Relaxed structures from a DFT study of Zr(NEtMe)4 adsorbed on bare C54-TiSi2(001)

They can include metastable forms and reference structures, such as a clean host or a free molecule. Learned potentials proposed many of the starting structures, and made any amorphous part.

A slab (12 C, 32 H, 4 N, 64 Si, 32 Ti and 1 Zr atoms), relaxed in r2SCAN+rVV10 with the first 48 atoms held:
145
Lattice="12.5473 0 0 -1.763 12.492 0 0 0 30" pbc="T T F"
Si 4.962 0.254 5
Ti 2.242 0.781 5
Si 12.07 1.307 5
Si 9.447 1.816 5
Ti 6.727 2.342 5
Si 4.008 2.869 5
Si 1.384 3.377 5
Ti 11.212 3.904 5
Si 8.493 4.43 5
Si 5.869 4.939 5
Ti 3.15 5.465 5
Si 0.43 5.992 5
Si 10.354 6.5 5
Ti 7.635 7.027 5
Si 4.915 7.553 5
Si 2.292 8.062 5
Ti -0.428 8.588 5
Si 9.4 9.115 5
Si 6.776 9.623 5
Ti 4.057 10.15 5
Si 1.337 10.676 5
Si -1.286 11.184 5
Ti 8.542 11.711 5
Si 5.822 12.238 5
Ti 0 0 7.127
Si 9.828 0.527 7.127
Si 7.204 1.035 7.127
Ti 4.485 1.562 7.127
Si 1.765 2.088 7.127
Si 11.689 2.596 7.127
Ti 8.97 3.123 7.127
Si 6.25 3.65 7.127
Si 3.627 4.158 7.127
Ti 0.907 4.684 7.127
Si 10.735 5.211 7.127
Si 8.112 5.719 7.127
Ti 5.392 6.246 7.127
Si 2.673 6.773 7.127
Si 0.049 7.281 7.127
Ti 9.877 7.808 7.127
Si 7.157 8.334 7.127
Si 4.534 8.842 7.127
Ti 1.815 9.369 7.127
Si -0.905 9.896 7.127
Si 9.019 10.404 7.127
Ti 6.299 10.931 7.127
Si 3.58 11.457 7.127
Si 0.956 11.965 7.127
Si 8.069 2.104 9.245
Si 4.564 5.112 9.211
Ti 11.644 6.272 9.238
Si 10.821 8.838 9.232
Ti 8.098 9.373 9.242
Si 9.878 11.429 9.228
Ti 4.524 12.469 9.241
Si 3.559 0.543 9.293
Si 0.913 1.046 9.283
Ti 10.753 1.554 9.293
Si 5.428 2.508 9.302
Ti 2.711 3.163 9.329
Si 0.032 3.603 9.299
Si 9.859 4.243 9.275
Ti 7.146 4.723 9.348
Si 1.686 5.786 9.254
Si 6.394 7.287 9.291
Si 0.917 8.323 9.305
Si 5.379 9.905 9.265
Si 2.729 10.394 9.293
Ti 0.02 10.927 9.262
Si 7.252 11.923 9.272
Si 8.912 6.777 9.379
Ti 3.653 7.738 9.405
Si 3.091 5.399 11.087
Si 11.287 0.05 11.319
Ti 8.666 0.809 11.338
Si 10.204 3.023 11.297
Si 7.704 3.244 11.334
Si -0.37 4.914 11.254
Si 5.539 6.209 11.312
Si 11.092 7.614 11.299
Si 2.985 1.731 11.368
Si 8.526 8.13 11.437
Ti 5.926 8.726 11.429
Si 3.108 9.25 11.399
Si 0.539 9.571 11.366
Ti 10.421 10.133 11.355
Si 7.751 10.672 11.418
Si 5.094 11.208 11.366
Ti 2.274 11.764 11.438
Si -0.477 12.302 11.358
Si 6.081 1.181 11.453
Ti 4.956 3.669 11.469
Ti 0.245 2.309 11.578
Ti 9.565 5.491 11.62
Ti 1.152 6.996 11.673
Si 4.521 1.481 13.105
H 2.938 7.199 13.466
H 1.6 1.339 13.816
N -0.028 2.684 13.782
H 3.002 4.764 13.773
N 0.883 6.709 13.792
H 10.557 1.894 13.926
H 2.04 3.03 13.883
Zr -0.56 4.891 13.949
N 9.774 5.414 13.859
H 9.823 7.519 13.909
H 7.831 4.553 14.004
H -0.855 7.902 14.018
H 11.836 0.703 14.132
H 9.145 3.385 14.057
H 8.252 6.829 14.186
H 0.641 8.799 14.167
C 1.325 2.303 14.269
C 2.305 6.749 14.255
C 11.546 1.736 14.36
C 8.848 4.382 14.38
C 9.314 6.712 14.436
C 0.161 7.843 14.409
C 2.917 5.42 14.642
H 3.931 5.577 15.016
H 2.375 7.45 15.094
H 11.472 1.822 15.447
H 2.336 4.912 15.411
H 8.794 4.392 15.473
H 0.113 7.753 15.497
C 1.519 2.158 15.772
H 10.71 3.725 15.884
C 9.493 6.911 15.936
H 2.583 2.004 15.962
N -0.22 5.076 16.014
H 0.985 1.295 16.173
H 10.54 6.827 16.224
H 9.146 7.914 16.192
H 1.196 3.053 16.298
H 8.909 6.206 16.528
H 1.203 6.501 16.523
C 11.349 4.204 16.636
C 0.484 5.854 17.02
H 11.8 3.383 17.208
H 10.674 4.755 17.307
H -0.235 6.518 17.532
H 2.029 4.455 17.672
C 1.23 5.064 18.096
H 0.569 4.412 18.668
H 1.684 5.766 18.799

A slab (12 C, 32 H, 4 N, 64 Si, 32 Ti and 1 Zr atoms), relaxed in r2SCAN+rVV10 with the first 48 atoms held:
145
Lattice="12.5473 0 0 -1.763 12.492 0 0 0 30" pbc="T T F"
Si 4.962 0.254 5
Ti 2.242 0.781 5
Si 12.07 1.307 5
Si 9.447 1.816 5
Ti 6.727 2.342 5
Si 4.008 2.869 5
Si 1.384 3.377 5
Ti 11.212 3.904 5
Si 8.493 4.43 5
Si 5.869 4.939 5
Ti 3.15 5.465 5
Si 0.43 5.992 5
Si 10.354 6.5 5
Ti 7.635 7.027 5
Si 4.915 7.553 5
Si 2.292 8.062 5
Ti -0.428 8.588 5
Si 9.4 9.115 5
Si 6.776 9.623 5
Ti 4.057 10.15 5
Si 1.337 10.676 5
Si -1.286 11.184 5
Ti 8.542 11.711 5
Si 5.822 12.238 5
Ti 0 0 7.127
Si 9.828 0.527 7.127
Si 7.204 1.035 7.127
Ti 4.485 1.562 7.127
Si 1.765 2.088 7.127
Si 11.689 2.596 7.127
Ti 8.97 3.123 7.127
Si 6.25 3.65 7.127
Si 3.627 4.158 7.127
Ti 0.907 4.684 7.127
Si 10.735 5.211 7.127
Si 8.112 5.719 7.127
Ti 5.392 6.246 7.127
Si 2.673 6.773 7.127
Si 0.049 7.281 7.127
Ti 9.877 7.808 7.127
Si 7.157 8.334 7.127
Si 4.534 8.842 7.127
Ti 1.815 9.369 7.127
Si -0.905 9.896 7.127
Si 9.019 10.404 7.127
Ti 6.299 10.931 7.127
Si 3.58 11.457 7.127
Si 0.956 11.965 7.127
Si 3.538 0.53 9.243
Si 0.893 8.299 9.215
Ti 8.078 9.381 9.247
Ti 4.511 12.482 9.24
Si 0.892 1.095 9.331
Ti 10.749 1.565 9.294
Si 8.053 2.059 9.268
Si 5.434 2.542 9.273
Ti 2.717 3.117 9.3
Si -0.028 3.662 9.346
Si 9.875 4.184 9.25
Ti 7.167 4.686 9.331
Si 4.472 5.198 9.262
Si 1.837 5.71 9.252
Ti 11.656 6.258 9.251
Si 8.935 6.825 9.295
Si 6.313 7.313 9.261
Ti 3.613 7.801 9.32
Si 10.806 8.841 9.344
Si 5.367 9.929 9.287
Si 2.75 10.395 9.251
Ti 0.024 10.943 9.322
Si 7.252 11.932 9.302
Si 9.865 11.437 9.354
Si 3.303 1.695 11.348
Si 10.292 3.041 11.314
Si 2.094 4.51 11.347
Si 0.587 9.439 11.258
Ti 8.492 0.736 11.448
Si 5.834 1.218 11.435
Si 7.71 3.23 11.377
Ti 4.994 3.864 11.351
Ti 9.378 5.497 11.395
Si 6.662 6.178 11.394
Si 4.118 6.328 11.408
Ti 1.405 7.024 11.375
Si 11.231 7.481 11.444
Si 8.573 8.152 11.426
Ti 5.816 8.633 11.401
Si 3.122 9.241 11.39
Si 4.926 11.245 11.418
Ti 2.24 11.693 11.357
Si -0.481 12.4 11.402
Si 11.17 0.215 11.454
Si -0.471 5.086 11.474
Si 7.69 10.618 11.45
Ti 10.476 10.177 11.648
Ti 0.369 2.331 11.681
H 9.437 1.538 13.235
H 0.934 11.451 13.337
H 8.213 0.197 13.513
H 0.096 9.063 13.725
N 0.469 2.112 13.823
N 10.939 10.333 13.847
H 2.487 1.55 13.904
H 2.475 4.102 13.889
C 8.983 0.87 13.994
Zr 12.094 0.006 14.128
H 11.057 2.828 14.215
H -0.263 4.084 14.244
H 8.958 9.649 14.221
H 10.19 8.39 14.304
C -0.257 9.921 14.313
C 0.812 10.999 14.332
H 7.55 2.432 14.377
C 1.787 2.131 14.513
C 12.089 3.038 14.508
C 9.979 9.44 14.538
N 10.037 0.079 14.567
H 1.767 10.571 14.643
C 2.388 3.499 14.797
C 8.211 1.78 14.95
H 0.573 11.822 15.011
H 7.028 10.94 15.08
H 3.39 3.369 15.213
H -0.354 9.533 15.335
H 1.68 1.605 15.473
H 8.904 2.402 15.522
H 1.8 4.065 15.521
H 7.596 1.212 15.649
H -0.381 2.943 15.594
H 10.049 9.564 15.628
C 7.719 11.654 15.555
H 8.511 11.092 16.043
N 12.393 0.064 16.242
H 7.164 12.178 16.341
H 10.882 1.477 16.515
H -0.616 10.915 16.515
C 11.59 0.911 17.122
C -1.033 11.753 17.065
H 0.538 2.472 17.432
H -0.187 12.322 17.48
H 10.984 0.269 17.785
H -1.578 11.331 17.925
C -0.162 1.868 18.013
H 11.704 2.544 18.534
H 0.413 1.334 18.77

A slab (64 Si and 32 Ti atoms), relaxed in r2SCAN+rVV10 with the first 48 atoms held:
96
Lattice="12.5473 0 0 -1.763 12.492 0 0 0 23" pbc="T T F"
Si 4.962 0.254 5
Ti 2.242 0.781 5
Si 12.07 1.307 5
Si 9.447 1.816 5
Ti 6.727 2.342 5
Si 4.008 2.869 5
Si 1.384 3.377 5
Ti 11.212 3.904 5
Si 8.493 4.43 5
Si 5.869 4.939 5
Ti 3.15 5.465 5
Si 0.43 5.992 5
Si 10.354 6.5 5
Ti 7.635 7.027 5
Si 4.915 7.553 5
Si 2.292 8.062 5
Ti -0.428 8.588 5
Si 9.4 9.115 5
Si 6.776 9.623 5
Ti 4.057 10.15 5
Si 1.337 10.676 5
Si -1.286 11.184 5
Ti 8.542 11.711 5
Si 5.822 12.238 5
Ti 0 0 7.127
Si 9.828 0.527 7.127
Si 7.204 1.035 7.127
Ti 4.485 1.562 7.127
Si 1.765 2.088 7.127
Si 11.689 2.596 7.127
Ti 8.97 3.123 7.127
Si 6.25 3.65 7.127
Si 3.627 4.158 7.127
Ti 0.907 4.684 7.127
Si 10.735 5.211 7.127
Si 8.112 5.719 7.127
Ti 5.392 6.246 7.127
Si 2.673 6.773 7.127
Si 0.049 7.281 7.127
Ti 9.877 7.808 7.127
Si 7.157 8.334 7.127
Si 4.534 8.842 7.127
Ti 1.815 9.369 7.127
Si -0.905 9.896 7.127
Si 9.019 10.404 7.127
Ti 6.299 10.931 7.127
Si 3.58 11.457 7.127
Si 0.956 11.965 7.127
Si 0.915 1.039 9.248
Si 9.856 4.204 9.242
Si 4.556 5.12 9.232
Si 1.719 5.744 9.249
Ti 11.64 6.257 9.245
Ti 8.092 9.373 9.24
Si 9.889 11.403 9.241
Si 3.566 0.556 9.302
Ti 10.771 1.558 9.332
Si 8.072 2.083 9.256
Si 5.433 2.508 9.31
Ti 2.693 3.162 9.347
Si -0.028 3.731 9.342
Ti 7.159 4.704 9.343
Si 8.899 6.834 9.295
Si 6.365 7.294 9.277
Si 0.911 8.343 9.257
Si 10.823 8.8 9.265
Si 5.389 9.903 9.274
Si 2.738 10.391 9.289
Ti 0.024 10.925 9.277
Si 7.266 11.915 9.283
Ti 4.528 12.469 9.251
Ti 3.648 7.743 9.405
Si 3.119 5.413 11.158
Ti 0.268 2.28 11.349
Ti 9.251 5.511 11.342
Si 5.602 6.182 11.306
Si -0.492 12.346 11.341
Si 11.326 0.006 11.369
Ti 8.716 0.799 11.366
Si 2.963 1.738 11.417
Si 7.74 3.215 11.357
Si 10.249 3.153 11.368
Ti 1.202 7.042 11.398
Si 11.039 7.427 11.399
Ti 5.968 8.706 11.425
Si 3.158 9.265 11.403
Si 0.662 9.568 11.358
Ti 10.496 10.093 11.368
Si 7.799 10.638 11.436
Si 5.132 11.209 11.38
Ti 2.318 11.781 11.431
Si 6.108 1.179 11.479
Ti 4.97 3.657 11.49
Si -0.517 5.008 11.511
Si 8.586 8.197 11.486
Si 4.518 1.47 13.119

The free adsorbate (12 C, 32 H, 4 N and 1 Zr atoms), relaxed in r2SCAN+rVV10:
49
pbc="F F F"
Zr -0.127 0.155 -0.177
C 1.241 -3.586 0.57
C 1.688 -2.337 -0.186
N 0.618 -1.635 -0.868
C 0.127 -2.323 -2.043
H 2.084 -4.051 1.086
H 0.484 -3.323 1.312
H 0.814 -4.33 -0.104
H 2.475 -2.609 -0.909
H 2.159 -1.648 0.527
H -0.641 -1.722 -2.538
H 0.934 -2.494 -2.772
H -0.322 -3.3 -1.817
C 1.727 -0.698 3.444
C 1.255 0.426 2.523
N -0.031 0.189 1.893
C -1.137 0.178 2.825
H 1.761 -1.647 2.906
H 1.058 -0.818 4.297
H 2.724 -0.484 3.834
H 1.229 1.369 3.097
H 2.006 0.577 1.734
H -1.107 -0.675 3.517
H -2.085 0.124 2.285
H -1.158 1.093 3.439
C 2.623 0.665 -2.45
C 2.13 1.938 -1.788
N 0.996 1.711 -0.923
C 0.525 2.942 -0.313
H 1.833 0.206 -3.048
H 2.94 -0.067 -1.705
H 3.47 0.879 -3.104
H 2.954 2.399 -1.217
H 1.861 2.672 -2.565
H 1.301 3.431 0.295
H -0.327 2.749 0.356
H 0.181 3.67 -1.064
C -3.786 2.2 -0.717
C -2.752 1.428 -1.534
N -2.068 0.389 -0.793
C -2.901 -0.743 -0.437
H -4.235 2.994 -1.316
H -3.316 2.652 0.159
H -4.592 1.551 -0.372
H -1.999 2.126 -1.911
H -3.245 0.993 -2.42
H -3.704 -0.49 0.269
H -2.296 -1.524 0.045
H -3.366 -1.203 -1.322

A slab (12 C, 32 H, 4 N, 64 Si, 32 Ti and 1 Zr atoms), relaxed in rev-vdW-DF2 with the first 48 atoms held:
145
Lattice="12.6175 0 0 -1.7729 12.5619 0 0 0 30.168" pbc="T T F"
Si 4.99 0.255 5.028
Ti 2.255 0.785 5.028
Si 12.138 1.314 5.028
Si 9.5 1.826 5.028
Ti 6.765 2.355 5.028
Si 4.03 2.885 5.028
Si 1.392 3.396 5.028
Ti 11.275 3.926 5.028
Si 8.541 4.455 5.028
Si 5.902 4.967 5.028
Ti 3.168 5.496 5.028
Si 0.432 6.026 5.028
Si 10.412 6.536 5.028
Ti 7.678 7.066 5.028
Si 4.942 7.595 5.028
Si 2.305 8.107 5.028
Ti -0.43 8.636 5.028
Si 9.453 9.166 5.028
Si 6.814 9.677 5.028
Ti 4.08 10.207 5.028
Si 1.344 10.736 5.028
Si -1.293 11.247 5.028
Ti 8.59 11.777 5.028
Si 5.855 12.306 5.028
Ti 0 0 7.167
Si 9.883 0.53 7.167
Si 7.244 1.041 7.167
Ti 4.51 1.571 7.167
Si 1.775 2.1 7.167
Si 11.755 2.611 7.167
Ti 9.02 3.141 7.167
Si 6.285 3.67 7.167
Si 3.647 4.181 7.167
Ti 0.912 4.71 7.167
Si 10.795 5.24 7.167
Si 8.157 5.751 7.167
Ti 5.422 6.281 7.167
Si 2.688 6.811 7.167
Si 0.049 7.322 7.167
Ti 9.932 7.852 7.167
Si 7.197 8.381 7.167
Si 4.559 8.892 7.167
Ti 1.825 9.421 7.167
Si -0.91 9.951 7.167
Si 9.069 10.462 7.167
Ti 6.334 10.992 7.167
Si 3.6 11.521 7.167
Si 0.961 12.032 7.167
Si 3.585 0.548 9.348
Si 0.913 1.041 9.343
Ti 10.813 1.566 9.332
Si 8.115 2.131 9.293
Si 5.441 2.53 9.346
Si 0.043 3.611 9.348
Si 9.923 4.248 9.329
Si 4.582 5.164 9.273
Si 1.692 5.814 9.307
Ti 11.711 6.306 9.292
Si 6.415 7.317 9.345
Si 10.868 8.887 9.282
Ti 8.146 9.424 9.321
Si 5.413 9.964 9.31
Si 2.732 10.452 9.347
Ti 0.012 10.99 9.308
Si 9.934 11.511 9.285
Si 7.273 12.01 9.305
Ti 4.547 12.542 9.295
Ti 2.723 3.183 9.371
Ti 7.184 4.75 9.387
Si 8.984 6.781 9.393
Ti 3.668 7.788 9.447
Si 0.925 8.379 9.364
Si 3.083 5.409 11.165
Si -0.329 4.936 11.31
Si 11.352 0.09 11.392
Ti 8.691 0.825 11.379
Si 3.003 1.77 11.429
Si 10.27 3.007 11.368
Si 7.745 3.292 11.397
Si 5.618 6.238 11.412
Si 11.152 7.669 11.368
Si 8.544 8.013 11.447
Si 0.519 9.651 11.439
Ti 10.44 10.191 11.397
Si 5.091 11.249 11.433
Si -0.465 12.341 11.442
Si 6.095 1.211 11.496
Ti 4.979 3.703 11.514
Ti 5.962 8.771 11.469
Si 3.121 9.28 11.467
Si 7.74 10.817 11.454
Ti 2.291 11.833 11.498
Ti 0.259 2.326 11.64
Ti 9.651 5.507 11.668
Ti 1.153 7.041 11.727
Si 4.546 1.5 13.174
H 2.952 7.27 13.534
H 3.041 4.816 13.834
H 1.645 1.367 13.864
N 0.001 2.708 13.855
N 9.86 5.43 13.917
N 0.894 6.753 13.862
H 10.648 1.905 13.994
H 2.075 3.075 13.952
Zr -0.538 4.919 14.017
H 9.905 7.545 13.966
H 9.234 3.388 14.091
H 7.907 4.563 14.063
H -0.852 7.957 14.055
H 11.942 0.711 14.2
H 8.318 6.844 14.221
H 0.654 8.858 14.219
C 1.362 2.331 14.335
C 2.321 6.803 14.326
C 11.645 1.751 14.432
C 8.936 4.387 14.433
C 9.386 6.731 14.49
C 0.165 7.898 14.464
C 2.95 5.476 14.71
H 3.972 5.646 15.083
H 2.385 7.505 15.177
H 11.568 1.833 15.528
H 8.885 4.38 15.535
H 2.376 4.958 15.489
H 0.102 7.818 15.561
C 1.565 2.165 15.84
H 2.639 2.005 16.023
H 10.783 3.719 16.002
C 9.536 6.934 15.997
N -0.223 5.097 16.098
H 1.028 1.291 16.236
H 9.169 7.941 16.248
H 10.587 6.863 16.308
H 1.246 3.059 16.386
H 8.945 6.218 16.585
H 1.191 6.556 16.587
C 11.429 4.218 16.744
C 0.482 5.895 17.096
H 11.901 3.406 17.329
H 10.753 4.776 17.424
H -0.25 6.556 17.615
H 2.056 4.51 17.75
C 1.252 5.126 18.178
H 0.6 4.473 18.776
H 1.715 5.848 18.868

A slab (12 C, 32 H, 4 N, 64 Si, 32 Ti and 1 Zr atoms), relaxed in vdW-DF2 with the first 48 atoms held:
145
Lattice="12.8861 0 0 -1.8106 12.8293 0 0 0 30.81" pbc="T T F"
Si 5.096 0.261 5.135
Ti 2.303 0.802 5.135
Si 12.396 1.342 5.135
Si 9.702 1.865 5.135
Ti 6.909 2.405 5.135
Si 4.116 2.946 5.135
Si 1.421 3.468 5.135
Ti 11.515 4.009 5.135
Si 8.722 4.55 5.135
Si 6.028 5.072 5.135
Ti 3.235 5.613 5.135
Si 0.442 6.154 5.135
Si 10.634 6.676 5.135
Ti 7.841 7.217 5.135
Si 5.048 7.757 5.135
Si 2.354 8.28 5.135
Ti -0.44 8.82 5.135
Si 9.654 9.361 5.135
Si 6.959 9.883 5.135
Ti 4.166 10.424 5.135
Si 1.373 10.964 5.135
Si -1.321 11.486 5.135
Ti 8.773 12.027 5.135
Si 5.979 12.568 5.135
Ti 0 0 7.319
Si 10.093 0.541 7.319
Si 7.399 1.063 7.319
Ti 4.606 1.604 7.319
Si 1.813 2.144 7.319
Si 12.005 2.666 7.319
Ti 9.212 3.207 7.319
Si 6.419 3.749 7.319
Si 3.725 4.27 7.319
Ti 0.931 4.811 7.319
Si 11.025 5.352 7.319
Si 8.331 5.873 7.319
Ti 5.538 6.415 7.319
Si 2.745 6.956 7.319
Si 0.05 7.478 7.319
Ti 10.144 8.019 7.319
Si 7.35 8.559 7.319
Si 4.656 9.081 7.319
Ti 1.864 9.622 7.319
Si -0.929 10.163 7.319
Si 9.262 10.685 7.319
Ti 6.469 11.226 7.319
Si 3.677 11.766 7.319
Si 0.982 12.288 7.319
Si 0.916 1.072 9.525
Ti 11.028 1.607 9.524
Si 8.285 2.225 9.472
Si 5.541 2.579 9.529
Ti 2.793 3.249 9.549
Si 10.133 4.345 9.514
Ti 7.332 4.854 9.549
Si 4.692 5.289 9.454
Si 1.726 5.943 9.49
Ti 11.966 6.431 9.504
Si 6.532 7.436 9.535
Si 0.956 8.54 9.544
Si 11.097 9.061 9.454
Si 5.545 10.175 9.481
Si 2.773 10.649 9.549
Ti 0.007 11.223 9.52
Si 10.14 11.786 9.466
Si 7.415 12.27 9.476
Ti 4.646 12.805 9.518
Si 3.656 0.596 9.56
Si 0.065 3.689 9.562
Si 9.174 6.897 9.58
Ti 3.747 7.965 9.626
Ti 8.325 9.625 9.555
Si 3.167 5.579 11.351
Ti 8.83 0.871 11.528
Ti 10.652 10.424 11.543
Si 11.594 0.069 11.633
Si 10.418 3.078 11.569
Si 7.879 3.391 11.623
Si -0.303 5.003 11.568
Si 11.351 7.899 11.591
Ti 6.142 8.929 11.629
Si 0.549 9.765 11.643
Si 5.164 11.355 11.641
Si -0.497 12.68 11.641
Si 6.214 1.323 11.717
Si 3.038 1.862 11.69
Ti 5.062 3.819 11.684
Si 5.653 6.397 11.685
Si 8.756 8.049 11.675
Si 3.177 9.479 11.724
Si 7.856 11.18 11.68
Ti 2.353 12.088 11.68
Ti 0.238 2.351 11.863
Ti 9.956 5.628 11.902
Ti 1.162 7.163 11.94
Si 4.636 1.54 13.405
H 3.098 7.351 14.022
H 3.003 4.815 14.075
N 0.013 2.728 14.185
N 10.184 5.564 14.243
N 1.009 6.857 14.181
H 1.55 1.261 14.293
H 10.863 2.066 14.265
H 10.361 7.678 14.337
H -0.626 8.24 14.325
H 2.113 2.916 14.392
H 9.43 3.555 14.395
H 8.183 4.8 14.42
Zr -0.464 5 14.365
H 12.045 0.787 14.52
H 8.729 7.086 14.511
H 0.946 8.971 14.6
C 11.819 1.838 14.734
C 1.337 2.239 14.742
C 2.438 6.819 14.719
C 9.195 4.551 14.763
C 9.765 6.907 14.821
C 0.346 8.073 14.782
C 3.006 5.423 14.981
H 4.047 5.505 15.306
H 2.475 7.394 15.65
H 11.707 1.933 15.817
H 2.45 4.899 15.76
H 9.17 4.521 15.855
H 0.212 7.973 15.862
C 1.469 2.07 16.268
C 9.851 7.104 16.349
H 2.508 1.806 16.487
H 10.989 3.767 16.533
N -0.247 5.12 16.507
H 0.838 1.265 16.649
H 9.497 8.113 16.578
H 10.873 7.01 16.713
H 1.228 2.987 16.8
H 9.218 6.406 16.899
H 1.165 6.61 16.956
C 11.662 4.272 17.225
C 0.503 5.937 17.489
H 12.141 3.488 17.823
H 11.037 4.873 17.903
H -0.211 6.57 18.045
H 2.135 4.576 18.054
C 1.354 5.17 18.531
H 0.753 4.508 19.156
H 1.839 5.895 19.191

A slab (12 C, 32 H, 4 N, 64 Si, 32 Ti and 1 Zr atoms), relaxed in optB88-vdW with the first 48 atoms held:
145
Lattice="12.6778 0 0 -1.7814 12.6219 0 0 0 30.312" pbc="T T F"
Si 5.014 0.257 5.052
Ti 2.265 0.789 5.052
Si 12.195 1.321 5.052
Si 9.545 1.835 5.052
Ti 6.797 2.366 5.052
Si 4.05 2.899 5.052
Si 1.398 3.412 5.052
Ti 11.329 3.945 5.052
Si 8.581 4.476 5.052
Si 5.93 4.99 5.052
Ti 3.183 5.522 5.052
Si 0.434 6.054 5.052
Si 10.462 6.568 5.052
Ti 7.714 7.1 5.052
Si 4.966 7.632 5.052
Si 2.316 8.146 5.052
Ti -0.433 8.677 5.052
Si 9.498 9.21 5.052
Si 6.847 9.723 5.052
Ti 4.099 10.256 5.052
Si 1.351 10.787 5.052
Si -1.299 11.3 5.052
Ti 8.631 11.833 5.052
Si 5.883 12.365 5.052
Ti 0 0 7.201
Si 9.93 0.532 7.201
Si 7.279 1.046 7.201
Ti 4.532 1.578 7.201
Si 1.783 2.11 7.201
Si 11.811 2.623 7.201
Ti 9.063 3.156 7.201
Si 6.315 3.688 7.201
Si 3.665 4.201 7.201
Ti 0.916 4.733 7.201
Si 10.847 5.265 7.201
Si 8.196 5.779 7.201
Ti 5.448 6.311 7.201
Si 2.701 6.843 7.201
Si 0.049 7.357 7.201
Ti 9.98 7.889 7.201
Si 7.231 8.421 7.201
Si 4.581 8.934 7.201
Ti 1.834 9.466 7.201
Si -0.914 9.999 7.201
Si 9.113 10.512 7.201
Ti 6.364 11.045 7.201
Si 3.617 11.576 7.201
Si 0.966 12.089 7.201
Si 8.152 2.153 9.331
Si 4.608 5.191 9.311
Si 1.697 5.841 9.347
Ti 11.769 6.334 9.337
Si 10.917 8.925 9.317
Si 5.44 10.016 9.348
Si 9.983 11.572 9.322
Si 7.301 12.072 9.339
Ti 4.565 12.602 9.339
Si 3.601 0.56 9.395
Si 0.914 1.048 9.38
Ti 10.862 1.575 9.374
Si 5.464 2.539 9.387
Ti 2.74 3.197 9.408
Si 0.053 3.625 9.392
Si 9.969 4.27 9.367
Ti 7.216 4.774 9.423
Si 9.028 6.8 9.426
Si 6.438 7.342 9.39
Si 0.935 8.414 9.401
Ti 8.185 9.468 9.377
Si 2.741 10.497 9.392
Ti 0.01 11.041 9.355
Ti 3.688 7.83 9.486
Si 3.108 5.453 11.198
Si 11.407 0.08 11.441
Ti 8.725 0.84 11.407
Si 10.307 3.026 11.406
Si 7.776 3.314 11.443
Si -0.318 4.946 11.358
Si 11.193 7.722 11.411
Ti 10.486 10.242 11.42
Si 3.009 1.791 11.484
Ti 4.998 3.729 11.547
Si 5.634 6.276 11.479
Si 8.579 7.989 11.484
Ti 5.996 8.811 11.499
Si 3.132 9.323 11.521
Si 0.526 9.666 11.479
Si 7.758 10.911 11.494
Si 5.105 11.285 11.48
Ti 2.299 11.888 11.534
Si -0.477 12.423 11.479
Si 6.129 1.214 11.554
Ti 0.252 2.33 11.684
Ti 9.726 5.531 11.717
Ti 1.151 7.062 11.77
Si 4.565 1.512 13.218
H 2.991 7.272 13.653
N 0.01 2.699 13.914
H 2.997 4.788 13.851
N 0.924 6.761 13.92
H 1.61 1.31 13.965
H 10.699 1.94 14.032
H 2.094 2.998 14.037
N 9.947 5.449 13.976
H 10.029 7.562 14.036
H 9.286 3.418 14.145
H 7.982 4.612 14.125
Zr -0.514 4.922 14.077
H -0.783 8.027 14.089
H 11.959 0.72 14.253
H 8.431 6.891 14.276
H 0.748 8.866 14.309
C 1.356 2.285 14.419
C 2.348 6.779 14.41
C 11.683 1.764 14.48
C 9.004 4.417 14.491
C 0.216 7.925 14.522
C 9.491 6.76 14.551
C 2.947 5.424 14.743
H 3.978 5.549 15.098
H 2.405 7.433 15.294
H 2.375 4.905 15.519
H 11.595 1.847 15.572
H 8.958 4.406 15.589
H 0.121 7.83 15.612
C 1.536 2.135 15.93
H 2.599 1.941 16.127
H 10.838 3.718 16.092
C 9.633 6.957 16.061
N -0.219 5.087 16.167
H 0.967 1.289 16.332
H 9.279 7.966 16.31
H 10.676 6.871 16.38
H 1.244 3.044 16.457
H 9.029 6.25 16.64
H 1.188 6.553 16.654
C 11.489 4.214 16.824
C 0.494 5.885 17.165
H 11.961 3.407 17.408
H 10.827 4.779 17.505
H -0.235 6.532 17.697
H 2.091 4.516 17.786
C 1.286 5.113 18.23
H 0.652 4.446 18.824
H 1.745 5.831 18.921

The free adsorbate (12 C, 32 H, 4 N and 1 Zr atoms), relaxed in optB88-vdW:
49
pbc="F F F"
Zr 0.244 -0.232 -0.02
C 1.373 2.93 -2.601
C 0.191 2.006 -2.288
N 0.577 0.669 -1.856
C 1.116 -0.16 -2.925
H 2.019 3.034 -1.72
H 1.983 2.541 -3.424
H 1.018 3.927 -2.891
H -0.461 1.938 -3.183
H -0.421 2.463 -1.497
H 1.258 -1.194 -2.572
H 0.431 -0.203 -3.793
H 2.095 0.19 -3.295
C -3.306 1.726 1.523
C -2.162 0.779 1.903
N -0.935 0.991 1.151
C -0.269 2.255 1.435
H -3.534 1.646 0.452
H -3.054 2.77 1.739
H -4.213 1.479 2.089
H -1.961 0.88 2.989
H -2.482 -0.261 1.743
H -0.82 3.134 1.06
H 0.726 2.281 0.954
H -0.102 2.4 2.519
C -2.493 -1.069 -1.587
C -1.861 -2.343 -1.033
N -0.658 -2.096 -0.248
C -0.112 -3.344 0.269
H -1.807 -0.543 -2.263
H -2.773 -0.379 -0.781
H -3.403 -1.308 -2.149
H -2.606 -2.873 -0.406
H -1.633 -3.031 -1.872
H 0.809 -3.16 0.833
H 0.13 -4.051 -0.547
H -0.83 -3.857 0.937
C 1.075 -0.935 3.149
C 2.333 -0.923 2.286
N 2.077 -0.625 0.884
C 3.315 -0.631 0.117
H 1.324 -1.229 4.175
H 0.333 -1.651 2.77
H 0.604 0.054 3.183
H 2.833 -1.909 2.363
H 3.054 -0.192 2.705
H 3.823 -1.612 0.174
H 4.031 0.127 0.487
H 3.125 -0.411 -0.94
